Relaxed point defects in ZnGaAlTeSe3 (P1)

Each is one defect in a periodic cell, named by the atoms that it adds and removes. Nearby atoms may have rearranged, and its site needn't be the most stable one. Unless it was free, the lattice is the bulk crystal's, which may come from another functional.

Te in place of one Zn atom (Al7Ga7Se21Te8Zn6, charge +2), loosely relaxed in r2SCAN+rVV10:
49
Lattice="2.8971 8.5209 5.543 8.5625 -2.8792 -5.5422 0.2906 5.5402 -11.0799" pbc="T T T"
Al 8.803 5.645 -13.702
Se 7.422 4.094 -12.525
Se 10.321 7.061 -12.487
Ga 8.863 2.795 -11.052
Zn 5.987 5.512 -11.099
Ga 8.853 8.391 -11.068
Se 4.483 4.249 -9.627
Te 7.415 1.265 -9.527
Te 7.534 6.852 -9.476
Te 1.99 6.876 -9.43
Se 10.055 9.776 -9.359
Al 5.843 2.87 -8.21
Al 5.936 8.495 -8.233
Se 4.892 12.509 -7.147
Se 4.363 1.405 -7.006
Se 1.666 4.294 -6.97
Se 7.33 4.29 -6.976
Se 4.454 7.038 -7.017
Se 7.483 9.868 -7.004
Se 10.212 6.918 -6.943
Ga 5.907 5.657 -5.565
Ga 5.792 0.159 -5.539
Zn 2.98 2.806 -5.518
Zn 8.695 2.799 -5.542
Zn 8.769 8.346 -5.549
Zn 3.057 8.416 -5.497
Ga 6.185 11.248 -5.498
Se 1.505 1.485 -4.051
Se 7.21 1.468 -4.09
Se 7.19 7.135 -4.118
Te 4.581 4.136 -3.954
Se 1.57 7.115 -4.049
Te 4.66 9.809 -3.977
Te 10.263 4.148 -3.928
Al 2.998 0.147 -2.763
Al 8.582 5.751 -2.766
Al 2.965 5.73 -2.673
Al 3.093 11.308 -2.554
Se 10.044 7.411 -1.644
Se 4.424 1.537 -1.442
Se 1.529 4.222 -1.438
Se 7.239 4.265 -1.429
Se 4.452 7.156 -1.429
Ga 3.036 2.952 -0.057
Te 11.34 5.555 -0.082
Zn 5.778 5.671 -0.015
Ga 3.116 8.536 0.051
Se 4.277 4.361 1.46
Te 7.443 7.009 1.521

Te in place of one Zn atom (Al7Ga7Se21Te8Zn6, charge +1, atomic moments summing to 0.6 μB), relaxed in r2SCAN+rVV10:
49
Lattice="2.8971 8.5209 5.543 8.5625 -2.8792 -5.5422 0.2906 5.5402 -11.0799" pbc="T T T"
Al 8.867 5.639 -13.753
Se 7.44 4.123 -12.546
Se 10.316 7.076 -12.465
Ga 8.863 2.825 -11.068
Zn 5.973 5.503 -11.114
Ga 8.841 8.361 -11.021
Se 4.476 4.252 -9.621
Te 7.444 1.288 -9.526
Te 7.497 6.818 -9.462
Te 1.967 6.92 -9.474
Se 9.985 9.757 -9.324
Al 5.854 2.882 -8.217
Al 5.927 8.487 -8.219
Se 4.92 12.492 -7.187
Se 4.39 1.413 -6.998
Se 1.658 4.297 -6.974
Se 7.341 4.289 -6.967
Se 4.48 7.006 -6.993
Se 7.466 9.859 -6.97
Se 10.221 6.929 -6.928
Zn 8.696 2.784 -5.55
Ga 5.928 5.67 -5.553
Ga 5.834 0.171 -5.531
Zn 2.986 2.816 -5.52
Zn 3.069 8.404 -5.523
Zn 8.779 8.36 -5.527
Ga 6.163 11.27 -5.496
Se 1.516 1.488 -4.053
Se 7.211 1.502 -4.069
Se 7.205 7.134 -4.104
Se 1.583 7.127 -4.05
Te 4.645 9.817 -3.981
Te 4.59 4.143 -3.95
Te 10.258 4.151 -3.943
Al 3.007 0.164 -2.733
Al 2.975 5.74 -2.671
Al 8.596 5.757 -2.742
Al 3.07 11.33 -2.572
Se 10.056 7.39 -1.629
Se 4.425 1.561 -1.426
Se 1.554 4.24 -1.433
Se 7.253 4.266 -1.405
Se 4.466 7.169 -1.433
Te 11.092 5.28 -0.304
Ga 3.013 2.945 0.007
Zn 5.795 5.684 -0.006
Ga 3.126 8.536 0.053
Se 4.312 4.377 1.461
Te 7.453 7.045 1.519

Te in place of one Ga atom (Al7Ga6Se21Te8Zn7, charge +3), loosely relaxed in r2SCAN+rVV10:
49
Lattice="2.8971 8.5209 5.543 8.5625 -2.8792 -5.5422 0.2906 5.5402 -11.0799" pbc="T T T"
Al 8.841 5.591 -13.707
Se 10.326 7.072 -12.556
Se 7.358 4.091 -12.548
Ga 8.914 2.965 -11.102
Ga 8.936 8.453 -11.102
Zn 6.037 5.505 -11.022
Se 4.54 4.216 -9.601
Se 10.215 9.906 -9.634
Te 7.589 6.915 -9.508
Te 7.629 1.414 -9.373
Te 1.979 6.664 -9.292
Al 5.866 2.957 -8.069
Al 6.09 8.461 -8.081
Se 4.481 1.332 -7.005
Se 1.641 4.388 -7.026
Se 10.233 7.027 -6.976
Se 4.654 12.591 -6.968
Se 7.312 4.439 -6.909
Se 4.574 7.04 -6.911
Se 7.57 9.935 -6.87
Ga 5.889 -0.03 -5.556
Zn 3.047 2.751 -5.608
Zn 8.56 2.828 -5.597
Zn 8.666 8.163 -5.567
Zn 3.161 8.54 -5.573
Ga 6.099 11.299 -5.474
Zn 3.19 13.992 -5.545
Ga 5.923 5.723 -5.397
Se 1.487 1.462 -4.173
Se 7.222 1.382 -4.113
Se 1.585 7.309 -4.147
Te 10.254 4.068 -4.027
Te 4.5 4.114 -3.939
Se 7.259 7.135 -3.931
Te 4.69 9.815 -3.895
Al 2.799 5.75 -2.85
Al 2.788 0.033 -2.76
Al 8.675 5.655 -2.667
Al 3.041 11.437 -2.7
Se 0.969 4.279 -1.965
Se 4.383 1.438 -1.468
Se 7.195 4.189 -1.47
Se 4.306 7.009 -1.455
Se 10.18 7.102 -1.449
Zn 5.824 5.665 -0.076
Te 2.924 2.987 0.03
Ga 3.053 8.514 -0.022
Se 4.408 4.4 1.62
Te 7.373 6.991 1.577

Te in place of one Ga atom (Al7Ga6Se21Te8Zn7, charge +1), relaxed in r2SCAN+rVV10:
49
Lattice="2.8971 8.5209 5.543 8.5625 -2.8792 -5.5422 0.2906 5.5402 -11.0799" pbc="T T T"
Al 8.819 5.636 -13.721
Se 7.429 4.07 -12.549
Se 10.314 7.071 -12.529
Ga 8.862 2.805 -11.073
Zn 6.004 5.44 -11.076
Ga 8.927 8.451 -11.078
Se 4.469 4.244 -9.601
Se 10.246 9.875 -9.622
Te 7.457 1.291 -9.497
Te 7.519 6.923 -9.529
Te 1.876 6.805 -9.395
Al 5.843 2.872 -8.194
Al 6.04 8.53 -8.111
Se 4.433 1.343 -6.992
Se 1.655 4.291 -6.997
Se 7.3 4.338 -6.972
Se 4.555 7.034 -6.961
Se 10.188 6.995 -6.984
Se 7.532 9.962 -6.911
Se 4.631 12.641 -6.941
Ga 5.87 0.027 -5.551
Zn 2.996 2.749 -5.565
Zn 3.097 8.454 -5.559
Zn 8.604 2.844 -5.546
Ga 5.942 5.694 -5.489
Zn 8.781 8.382 -5.507
Ga 6.075 11.311 -5.503
Se 1.49 1.44 -4.107
Se 7.193 1.445 -4.101
Se 1.562 7.183 -4.119
Te 4.529 4.134 -3.961
Te 10.241 4.13 -3.978
Se 7.266 7.12 -4.044
Te 4.671 9.782 -3.949
Al 2.837 -0.024 -2.768
Al 8.627 5.71 -2.667
Al 2.888 5.756 -2.747
Al 3.052 11.37 -2.677
Se 4.491 1.272 -1.635
Se 1.276 4.3 -1.637
Se 7.188 4.202 -1.454
Se 10.142 7.144 -1.454
Se 4.389 7.093 -1.431
Te 3.095 3.026 -0.017
Zn 5.794 5.647 -0.016
Zn 11.429 5.63 -0.015
Ga 3.052 8.547 -0.009
Te 7.412 6.964 1.531
Se 4.417 4.593 1.785

Te in place of one Ga atom (Al7Ga6Se21Te8Zn7, charge +2, atomic moments summing to 0.7 μB), relaxed in r2SCAN+rVV10:
49
Lattice="2.8971 8.5209 5.543 8.5625 -2.8792 -5.5422 0.2906 5.5402 -11.0799" pbc="T T T"
Al 8.83 5.626 -13.722
Se 7.402 4.091 -12.548
Se 10.32 7.068 -12.533
Ga 8.886 2.874 -11.086
Ga 8.934 8.453 -11.082
Zn 6.021 5.479 -11.044
Se 4.495 4.241 -9.598
Se 10.235 9.897 -9.625
Te 7.509 1.346 -9.462
Te 7.554 6.923 -9.514
Te 1.928 6.762 -9.393
Al 5.852 2.914 -8.139
Al 6.079 8.5 -8.073
Se 4.448 1.335 -7.011
Se 1.649 4.341 -7.017
Se 10.201 7.017 -6.983
Se 4.641 12.599 -6.966
Se 7.316 4.373 -6.947
Se 4.565 7.036 -6.935
Se 7.567 9.948 -6.868
Ga 5.873 0.011 -5.56
Zn 3.017 2.756 -5.602
Zn 8.601 2.815 -5.582
Zn 3.123 8.483 -5.554
Ga 5.95 5.71 -5.454
Zn 8.782 8.306 -5.477
Ga 6.091 11.3 -5.482
Se 1.483 1.451 -4.151
Se 7.199 1.424 -4.106
Se 1.569 7.227 -4.12
Te 4.523 4.124 -3.964
Te 10.239 4.103 -4.004
Se 7.26 7.133 -3.989
Te 4.684 9.788 -3.918
Al 2.798 0.001 -2.776
Al 2.843 5.727 -2.788
Al 8.636 5.682 -2.67
Al 3.05 11.399 -2.689
Se 1.138 4.238 -1.79
Se 4.417 1.352 -1.555
Se 10.147 7.125 -1.459
Se 7.187 4.2 -1.444
Se 4.34 7.042 -1.438
Te 3.013 3.038 -0.018
Zn 11.435 5.595 -0.035
Zn 5.803 5.66 -0.025
Ga 3.042 8.532 -0.023
Te 7.403 6.987 1.559
Se 4.426 4.511 1.74

Te in place of one Al atom (Al6Ga7Se21Te8Zn7, charge +3), loosely relaxed in r2SCAN+rVV10:
49
Lattice="2.8971 8.5209 5.543 8.5625 -2.8792 -5.5422 0.2906 5.5402 -11.0799" pbc="T T T"
Al 8.768 5.645 -13.764
Se 7.346 4.138 -12.537
Se 10.266 7.101 -12.535
Ga 8.802 2.783 -11.153
Zn 5.943 5.538 -11.077
Zn 0.337 5.561 -11
Ga 9.002 8.457 -10.991
Se 4.462 4.259 -9.598
Se 10.289 9.89 -9.55
Te 7.442 1.26 -9.548
Te 1.912 6.992 -9.456
Te 7.751 6.693 -9.411
Te 5.938 8.536 -8.333
Al 5.787 2.79 -8.236
Se 4.389 1.286 -6.994
Se 7.331 4.205 -7.03
Se 1.7 4.309 -7.001
Se 10.308 6.934 -7.018
Se 4.646 12.728 -6.973
Se 4.566 6.892 -6.891
Se 7.572 9.886 -6.87
Zn 8.557 2.591 -5.672
Zn 2.987 2.742 -5.574
Zn 3.071 8.513 -5.583
Ga 5.835 -0.007 -5.532
Ga 6.071 5.514 -5.464
Zn 8.917 8.25 -5.514
Ga 6.03 11.406 -5.515
Te 10.308 3.997 -4.196
Se 1.532 7.179 -4.193
Se 1.497 1.49 -4.057
Se 7.101 1.478 -4.087
Se 7.499 6.868 -4.074
Te 4.512 4.151 -3.966
Te 4.746 9.748 -4.025
Al 2.899 5.802 -2.731
Al 3.153 11.363 -2.695
Al 2.924 0.187 -2.612
Al 8.706 5.576 -2.446
Se 1.447 4.214 -1.622
Se 4.508 7.19 -1.586
Se 10.178 7.115 -1.404
Se 4.372 1.659 -1.312
Se 7.157 4.16 -1.293
Ga 3.26 8.577 -0.062
Ga 2.815 3.07 -0.013
Zn 5.682 5.793 0.021
Se 3.74 4.922 1.477
Te 7.332 7.022 1.619

Te in place of one Al atom (Al6Ga7Se21Te8Zn7, charge +1), loosely relaxed in r2SCAN+rVV10:
49
Lattice="2.8971 8.5209 5.543 8.5625 -2.8792 -5.5422 0.2906 5.5402 -11.0799" pbc="T T T"
Al 8.837 5.646 -13.772
Se 7.416 4.175 -12.503
Se 10.34 7.032 -12.493
Ga 8.816 2.782 -11.083
Zn 5.92 5.523 -11.076
Ga 9.01 8.503 -11.088
Se 10.298 9.897 -9.609
Te 7.481 1.26 -9.465
Se 4.477 4.286 -9.539
Te 1.886 6.922 -9.521
Te 7.593 6.897 -9.484
Al 5.853 2.85 -8.188
Te 5.854 8.648 -8.078
Se 4.426 1.346 -6.977
Se 1.642 4.265 -6.974
Se 10.219 6.989 -6.993
Se 4.67 12.605 -6.985
Se 7.321 4.281 -6.938
Se 4.3 6.653 -6.855
Se 7.814 10.16 -6.864
Ga 5.87 0.026 -5.541
Zn 2.986 2.755 -5.541
Zn 8.654 2.761 -5.53
Zn 3.075 8.349 -5.526
Zn 8.839 8.386 -5.493
Ga 6.156 11.373 -5.508
Ga 5.935 5.583 -5.432
Se 1.488 1.463 -4.073
Se 7.151 1.473 -4.075
Se 1.512 7.137 -4.073
Se 7.276 7.1 -4.094
Te 10.268 4.127 -3.98
Te 4.715 9.772 -4.041
Te 4.527 4.083 -3.877
Al 2.867 0.056 -2.708
Al 2.909 5.748 -2.682
Al 8.663 5.723 -2.691
Al 3.098 11.342 -2.697
Se 4.351 1.488 -1.452
Se 1.46 4.241 -1.492
Se 7.24 4.197 -1.471
Se 4.415 7.218 -1.517
Se 10.143 7.145 -1.442
Zn 5.812 5.73 -0.159
Ga 2.889 2.879 -0.109
Ga 3.084 8.56 0.009
Se 4.145 4.504 1.193
Te 7.361 6.988 1.528
Zn 2.934 8.51 5.508

Te in place of one Al atom (Al6Ga7Se21Te8Zn7, charge +2, atomic moments summing to 0.7 μB), relaxed in r2SCAN+rVV10:
49
Lattice="2.8971 8.5209 5.543 8.5625 -2.8792 -5.5422 0.2906 5.5402 -11.0799" pbc="T T T"
Al 8.805 5.635 -13.789
Se 7.388 4.143 -12.523
Se 10.316 7.049 -12.535
Ga 8.824 2.794 -11.104
Zn 0.326 5.527 -11.094
Zn 5.925 5.521 -11.091
Ga 9.018 8.496 -11.087
Se 10.284 9.897 -9.599
Te 7.459 1.277 -9.5
Se 4.474 4.3 -9.543
Te 7.674 6.809 -9.494
Te 1.888 6.926 -9.509
Al 5.832 2.85 -8.187
Te 5.92 8.599 -8.208
Se 4.42 1.331 -6.98
Se 1.671 4.294 -6.979
Se 7.339 4.279 -6.969
Se 10.246 6.975 -6.994
Se 4.659 12.613 -6.986
Se 4.432 6.803 -6.861
Se 7.72 10.052 -6.805
Zn 2.977 2.736 -5.555
Zn 8.623 2.734 -5.55
Ga 5.859 0.002 -5.539
Zn 8.852 8.294 -5.478
Zn 3.071 8.454 -5.526
Ga 6.094 11.397 -5.466
Ga 6.023 5.588 -5.431
Se 1.487 1.468 -4.066
Se 7.123 1.473 -4.083
Se 1.526 7.167 -4.117
Te 10.259 4.101 -4.02
Se 7.304 7.076 -4.034
Te 4.722 9.769 -3.988
Te 4.509 4.134 -3.939
Al 2.876 0.072 -2.693
Al 2.898 5.774 -2.69
Al 3.104 11.37 -2.685
Al 8.682 5.682 -2.63
Se 1.446 4.246 -1.52
Se 4.432 7.202 -1.518
Se 4.356 1.527 -1.443
Se 7.214 4.18 -1.439
Se 10.158 7.139 -1.434
Ga 2.864 2.897 -0.104
Zn 5.788 5.719 -0.118
Ga 3.116 8.554 0.007
Se 4.056 4.558 1.27
Te 7.35 6.975 1.551

Zn in place of one Se atom (Al7Ga7Se20Te7Zn8, charge +2), loosely relaxed in r2SCAN+rVV10:
49
Lattice="2.8971 8.5209 5.543 8.5625 -2.8792 -5.5422 0.2906 5.5402 -11.0799" pbc="T T T"
Al 8.83 5.61 -13.746
Se 7.403 4.151 -12.5
Se 10.31 7.005 -12.411
Ga 8.837 2.785 -11.076
Zn 5.964 5.544 -11.055
Ga 8.907 8.505 -10.996
Zn 11.723 11.154 -11.024
Se 4.5 4.268 -9.553
Se 10.263 9.881 -9.559
Te 7.458 1.228 -9.538
Te 7.278 7.172 -9.505
Te 1.942 6.876 -9.444
Zn 3.851 10.586 -8.366
Al 5.891 2.836 -8.218
Al 5.649 8.808 -8.129
Se 4.463 1.311 -7.004
Se 1.66 4.289 -6.989
Se 7.372 4.298 -7.013
Se 10.18 6.951 -7.03
Se 4.525 6.994 -6.928
Se 7.453 9.951 -6.95
Se 4.677 12.634 -6.912
Ga 5.899 0.004 -5.567
Zn 8.595 2.748 -5.586
Zn 3.029 2.757 -5.605
Zn 8.771 8.392 -5.581
Ga 5.995 5.668 -5.541
Zn 3.12 8.326 -5.443
Ga 6.173 11.302 -5.444
Se 1.503 1.436 -4.147
Se 7.185 1.435 -4.084
Te 10.352 4.022 -4.067
Se 7.364 7.046 -4.079
Te 4.6 4.096 -4.001
Se 1.518 7.125 -4.049
Te 4.707 9.778 -3.95
Al 2.857 0.014 -2.797
Al 2.955 5.685 -2.798
Al 8.771 5.679 -2.714
Al 3.087 11.344 -2.653
Se 7.287 4.187 -1.55
Se 4.316 1.46 -1.517
Se 1.464 4.249 -1.53
Se 4.414 7.137 -1.541
Se 10.216 7.119 -1.442
Zn 6.12 5.958 -0.408
Ga 2.61 2.606 -0.334
Ga 3.107 8.567 -0.078
Te 7.416 6.925 1.559

Zn in place of one Se atom (Al7Ga7Se20Te7Zn8, charge +4), loosely relaxed in r2SCAN+rVV10:
49
Lattice="2.8971 8.5209 5.543 8.5625 -2.8792 -5.5422 0.2906 5.5402 -11.0799" pbc="T T T"
Al 8.866 5.706 -13.808
Se 10.316 7.079 -12.484
Se 7.496 4.231 -12.369
Ga 8.811 8.378 -11.112
Ga 8.936 2.711 -10.998
Zn 5.894 5.628 -11.036
Se 10.379 9.699 -9.664
Te 7.415 1.286 -9.507
Se 4.519 4.323 -9.511
Te 1.842 6.9 -9.494
Te 7.593 6.865 -9.389
Al 5.513 8.066 -8.582
Zn 9.326 11.463 -8.504
Al 5.814 2.818 -8.135
Se 4.365 1.303 -6.987
Se 1.686 4.259 -6.962
Se 7.332 4.261 -6.976
Se 10.219 6.839 -6.99
Se 4.559 12.614 -6.994
Se 4.441 6.945 -6.855
Zn 8.562 -2.79 -5.602
Ga 5.88 0.081 -5.577
Zn 2.997 2.722 -5.497
Zn 8.651 2.755 -5.535
Ga 5.964 5.586 -5.504
Zn 3.014 8.442 -5.498
Zn 9.106 7.967 -5.218
Ga 5.687 11.77 -5.108
Se 1.443 1.45 -4.071
Se 7.11 1.475 -4.062
Se 7.223 7.087 -4.054
Se 1.55 7.121 -4.041
Te 4.548 4.107 -3.934
Te 10.232 4.082 -3.925
Te 4.733 9.728 -3.938
Al 2.923 5.698 -2.675
Al 8.594 5.669 -2.664
Al 2.785 0.16 -2.583
Al 3.133 11.253 -2.508
Se 7.153 4.145 -1.471
Se 1.447 4.209 -1.477
Se 4.447 7.108 -1.459
Se 4.331 1.543 -1.418
Se 10.071 7.128 -1.435
Zn 5.644 5.465 -0.116
Ga 2.851 2.928 -0.036
Ga 3.109 8.432 0.059
Te 7.127 7.073 1.431
Se 4.168 4.34 1.487

Zn in place of one Se atom (Al7Ga7Se20Te7Zn8, charge -2), relaxed in r2SCAN+rVV10:
49
Lattice="2.8971 8.5209 5.543 8.5625 -2.8792 -5.5422 0.2906 5.5402 -11.0799" pbc="T T T"
Al 8.897 5.632 -13.762
Se 7.422 4.157 -12.554
Se 10.36 7.052 -12.452
Ga 8.828 2.805 -11.115
Zn 5.848 5.509 -11.146
Zn 11.528 10.925 -11.057
Ga 8.945 8.416 -10.998
Se 4.423 4.158 -9.73
Te 7.502 6.793 -9.568
Te 1.829 6.894 -9.568
Te 7.48 1.276 -9.522
Se 10.034 9.842 -9.389
Al 5.869 2.94 -8.306
Al 6.007 8.417 -8.19
Se 1.594 4.34 -7.093
Se 4.476 1.461 -7.038
Se 10.186 6.911 -6.971
Se 4.537 6.955 -6.954
Se 7.273 -1.28 -6.92
Se 7.387 4.287 -6.943
Se 7.437 9.784 -6.912
Ga 5.742 11.327 -5.788
Zn 3.023 2.909 -5.714
Ga 5.891 0.136 -5.573
Zn 8.779 2.826 -5.461
Ga 6.011 5.685 -5.503
Zn 3.142 8.408 -5.48
Zn 8.8 8.356 -5.535
Se 1.562 1.625 -4.283
Se 7.241 1.524 -4.055
Se 1.609 7.069 -4.09
Te 4.588 4.134 -3.99
Se 7.334 7.077 -4.021
Te 4.67 9.724 -3.866
Te 10.429 4.177 -3.844
Al 2.719 0.117 -2.781
Al 2.99 5.716 -2.67
Al 3.014 11.308 -2.683
Al 8.747 5.769 -2.585
Se 4.328 1.529 -1.508
Se 7.295 4.238 -1.418
Se 1.573 4.26 -1.398
Se 4.482 7.089 -1.386
Ga 2.999 2.862 0.01
Ga 3.145 8.591 0.003
Zn 5.866 5.635 0.059
Se 4.358 4.287 1.482
Te 7.401 7.148 1.539
Zn 4.094 7.309 4.008

Zn in place of one Se atom (Al7Ga7Se20Te7Zn8, charge -4), relaxed in r2SCAN+rVV10:
49
Lattice="2.8971 8.5209 5.543 8.5625 -2.8792 -5.5422 0.2906 5.5402 -11.0799" pbc="T T T"
Al 8.923 5.706 -13.795
Se 7.524 4.152 -12.583
Se 10.408 7.058 -12.486
Zn 5.983 5.55 -11.232
Ga 8.963 8.413 -11.065
Ga 8.875 2.835 -11.04
Se 4.519 4.471 -9.649
Te 1.831 6.89 -9.565
Te 7.512 6.863 -9.611
Se 10.255 9.835 -9.602
Te 7.516 1.347 -9.45
Al 5.89 3.075 -8.332
Al 5.909 8.498 -8.185
Se 4.444 1.618 -7.246
Zn 7.401 9.999 -7.165
Se 1.617 4.292 -6.982
Se 7.407 4.357 -6.956
Se 4.47 6.903 -6.965
Se 10.241 6.995 -6.904
Se 4.468 12.75 -6.855
Zn 8.809 8.769 -5.776
Zn 3.06 2.786 -5.669
Ga 6.215 11.313 -5.643
Zn 8.691 2.767 -5.545
Ga 6.019 5.749 -5.517
Zn 3.206 8.452 -5.515
Ga 5.298 0.127 -5.231
Se 1.661 1.342 -4.178
Se 7.28 1.51 -4.055
Se 1.692 7.129 -4.062
Se 7.354 7.188 -4.138
Te 4.626 4.12 -4.009
Te 10.263 4.173 -3.984
Te 4.688 9.828 -3.932
Al 2.826 -0.161 -2.677
Al 3.04 5.697 -2.688
Al 8.645 5.803 -2.675
Al 3.055 11.318 -2.661
Se 4.303 1.43 -1.615
Se 1.528 4.24 -1.524
Se 7.263 4.223 -1.438
Se 4.558 7.025 -1.375
Se 9.891 7.262 -1.307
Ga 2.917 2.793 -0.147
Zn 11.284 5.766 -0.042
Ga 3.136 8.517 -0.041
Zn 5.805 5.488 0.144
Se 4.166 4.14 1.34
Te 7.283 6.411 2.09

Zn in place of one Se atom (Al7Ga7Se20Te7Zn8, charge +3, atomic moments summing to 0.5 μB), loosely relaxed in r2SCAN+rVV10:
49
Lattice="2.8971 8.5209 5.543 8.5625 -2.8792 -5.5422 0.2906 5.5402 -11.0799" pbc="T T T"
Al 8.855 5.692 -13.799
Se 10.292 7.071 -12.466
Se 7.473 4.245 -12.334
Ga 8.814 8.398 -11.092
Ga 8.922 2.702 -10.992
Zn 5.802 5.603 -10.94
Se 4.374 4.209 -9.595
Se 10.361 9.737 -9.642
Te 7.414 1.278 -9.479
Te 1.849 6.893 -9.467
Te 7.563 6.897 -9.384
Al 5.613 8.23 -8.432
Zn 9.251 11.439 -8.413
Al 5.766 2.857 -8.197
Se 4.371 1.312 -6.992
Se 1.688 4.272 -6.961
Se 7.293 4.268 -6.994
Se 10.248 6.883 -6.997
Se 4.561 12.643 -6.977
Se 4.445 6.953 -6.875
Ga 5.887 0.092 -5.579
Ga 6.087 11.267 -5.628
Zn 2.998 2.728 -5.506
Zn 8.62 2.779 -5.549
Ga 5.947 5.601 -5.503
Zn 3.007 8.427 -5.463
Zn 9.084 8 -5.241
Se 1.449 1.467 -4.072
Se 7.109 1.484 -4.053
Se 7.22 7.095 -4.053
Se 1.531 7.106 -4.021
Te 4.717 9.718 -3.991
Te 4.551 4.104 -3.929
Te 10.199 4.098 -3.939
Al 2.921 5.695 -2.661
Al 8.593 5.688 -2.652
Al 3.18 11.264 -2.581
Al 2.753 0.166 -2.549
Se 4.331 1.547 -1.393
Se 1.462 4.213 -1.44
Se 7.149 4.17 -1.448
Se 4.438 7.114 -1.448
Se 10.081 7.129 -1.42
Zn 5.651 5.509 -0.084
Zn 0.032 0.07 -0.039
Ga 2.873 2.924 0.009
Ga 3.105 8.454 0.065
Te 7.132 7.116 1.446
Se 4.177 4.378 1.509

Zn in place of one Se atom (Al7Ga7Se20Te7Zn8, charge +1, atomic moments summing to 0.6 μB), relaxed in r2SCAN+rVV10:
49
Lattice="2.8971 8.5209 5.543 8.5625 -2.8792 -5.5422 0.2906 5.5402 -11.0799" pbc="T T T"
Al 8.828 5.555 -13.796
Se 7.39 4.139 -12.502
Se 10.293 6.986 -12.455
Ga 8.831 2.775 -11.1
Zn 5.945 5.566 -11.094
Zn 0.311 5.56 -11.048
Ga 8.923 8.495 -11.011
Se 4.49 4.255 -9.574
Se 10.285 9.885 -9.595
Te 7.458 1.226 -9.538
Te 1.938 6.924 -9.521
Te 7.303 7.155 -9.501
Zn 3.812 10.511 -8.481
Al 5.866 2.824 -8.233
Al 5.669 8.781 -8.121
Se 4.439 1.305 -7.006
Se 1.662 4.264 -6.994
Se 7.355 4.269 -7.023
Se 10.191 6.949 -7.028
Se 4.651 12.607 -6.952
Se 4.522 6.973 -6.948
Se 7.456 9.948 -6.944
Zn 8.626 2.671 -5.668
Ga 5.874 0.002 -5.555
Zn 3.001 2.736 -5.586
Ga 5.978 5.634 -5.55
Zn 8.777 8.385 -5.58
Zn 3.106 8.322 -5.482
Ga 6.14 11.309 -5.466
Se 1.49 1.429 -4.118
Se 7.181 1.435 -4.102
Te 10.316 4.017 -4.086
Se 7.35 7.028 -4.1
Se 1.517 7.116 -4.078
Te 4.565 4.103 -3.993
Te 4.695 9.761 -3.969
Al 2.877 5.653 -2.756
Al 2.87 0.083 -2.695
Al 8.74 5.665 -2.712
Al 3.084 11.342 -2.672
Se 4.386 7.125 -1.55
Se 1.509 4.149 -1.501
Se 7.262 4.178 -1.535
Se 10.17 7.113 -1.451
Se 4.321 1.492 -1.444
Zn 6.073 5.942 -0.386
Ga 3.116 8.559 -0.062
Ga 3.097 3.105 0.101
Te 7.366 6.954 1.568

Zn in place of one Se atom (Al7Ga7Se20Te7Zn8, charge -1, atomic moments summing to 0.5 μB), relaxed in r2SCAN+rVV10:
49
Lattice="2.8971 8.5209 5.543 8.5625 -2.8792 -5.5422 0.2906 5.5402 -11.0799" pbc="T T T"
Al 8.88 5.608 -13.763
Se 7.421 4.129 -12.557
Se 10.353 7.025 -12.473
Ga 8.838 2.786 -11.117
Zn 5.858 5.484 -11.149
Ga 8.936 8.402 -11.039
Se 4.425 4.145 -9.716
Te 7.51 6.803 -9.58
Te 7.474 1.276 -9.522
Te 1.889 6.886 -9.547
Se 10.17 9.848 -9.547
Al 5.869 2.917 -8.284
Al 6.003 8.424 -8.205
Se 1.607 4.329 -7.104
Se 4.477 1.424 -7.015
Se 10.181 6.937 -6.991
Se 4.546 6.966 -6.955
Zn 4.508 12.775 -7.035
Se 7.383 4.276 -6.937
Se 7.448 9.813 -6.947
Zn 3.027 2.899 -5.711
Ga 5.786 11.236 -5.693
Ga 5.856 0.118 -5.509
Zn 8.759 2.803 -5.464
Ga 5.999 5.673 -5.506
Zn 3.133 8.394 -5.475
Zn 8.792 8.378 -5.539
Se 1.511 1.652 -4.285
Se 1.59 7.07 -4.092
Se 7.228 1.509 -4.04
Te 4.584 4.121 -3.988
Se 7.319 7.084 -4.043
Te 10.409 4.176 -3.851
Te 4.696 9.662 -3.842
Al 2.693 0.236 -2.763
Al 2.974 5.709 -2.683
Al 3.045 11.301 -2.705
Al 8.699 5.749 -2.614
Se 4.328 1.547 -1.485
Se 1.563 4.249 -1.396
Se 7.263 4.238 -1.414
Se 4.456 7.085 -1.388
Se 10.118 7.24 -1.397
Ga 3.013 2.908 0.02
Zn 11.332 5.634 0.022
Ga 3.121 8.592 -0.01
Zn 5.842 5.646 0.058
Se 4.344 4.322 1.507
Te 7.33 7.146 1.596

Zn in place of one Te atom (Al7Ga7Se21Te6Zn8, charge +2), loosely relaxed in r2SCAN+rVV10:
49
Lattice="2.8971 8.5209 5.543 8.5625 -2.8792 -5.5422 0.2906 5.5402 -11.0799" pbc="T T T"
Al 8.555 5.907 -13.489
Se 7.411 4.093 -12.578
Se 10.321 7.069 -12.484
Zn 5.993 5.618 -11.174
Ga 8.873 2.846 -11.058
Ga 8.875 8.512 -11.049
Se 4.506 4.266 -9.705
Te 7.466 1.277 -9.556
Se 10.226 9.968 -9.621
Te 7.544 6.917 -9.496
Zn 3.011 6.282 -8.952
Al 5.888 2.869 -8.218
Al 5.958 8.585 -8.242
Se 4.426 1.372 -7.053
Se 1.705 4.48 -7.134
Se 7.347 4.296 -6.985
Se 4.489 7.081 -6.976
Se 10.256 7.087 -7.022
Se 7.453 9.969 -6.981
Se 4.677 12.731 -7.021
Zn 3.017 2.83 -5.653
Ga 5.789 0.003 -5.565
Zn 8.743 2.757 -5.589
Zn 8.765 8.418 -5.569
Ga 6.014 11.323 -5.584
Ga 5.936 5.619 -5.529
Zn 3.007 8.412 -5.427
Se 7.185 1.445 -4.162
Se 1.496 1.548 -4.186
Se 7.211 7.144 -4.144
Te 4.549 4.098 -3.98
Te 10.244 4.185 -3.997
Se 1.582 7.056 -3.98
Te 4.675 9.816 -3.976
Al 2.89 0.207 -2.75
Al 8.585 5.754 -2.75
Al 3.093 11.455 -2.733
Al 2.918 5.578 -2.559
Se 7.189 4.252 -1.463
Se 4.406 7.122 -1.469
Se 10.103 7.196 -1.507
Se 4.328 1.58 -1.414
Se 1.551 4.034 -1.267
Zn 11.168 5.387 -0.339
Zn 5.699 5.63 -0.008
Ga 3.086 8.581 -0.036
Ga 2.884 2.578 0.354
Se 4.227 4.329 1.482
Te 7.318 7.023 1.553
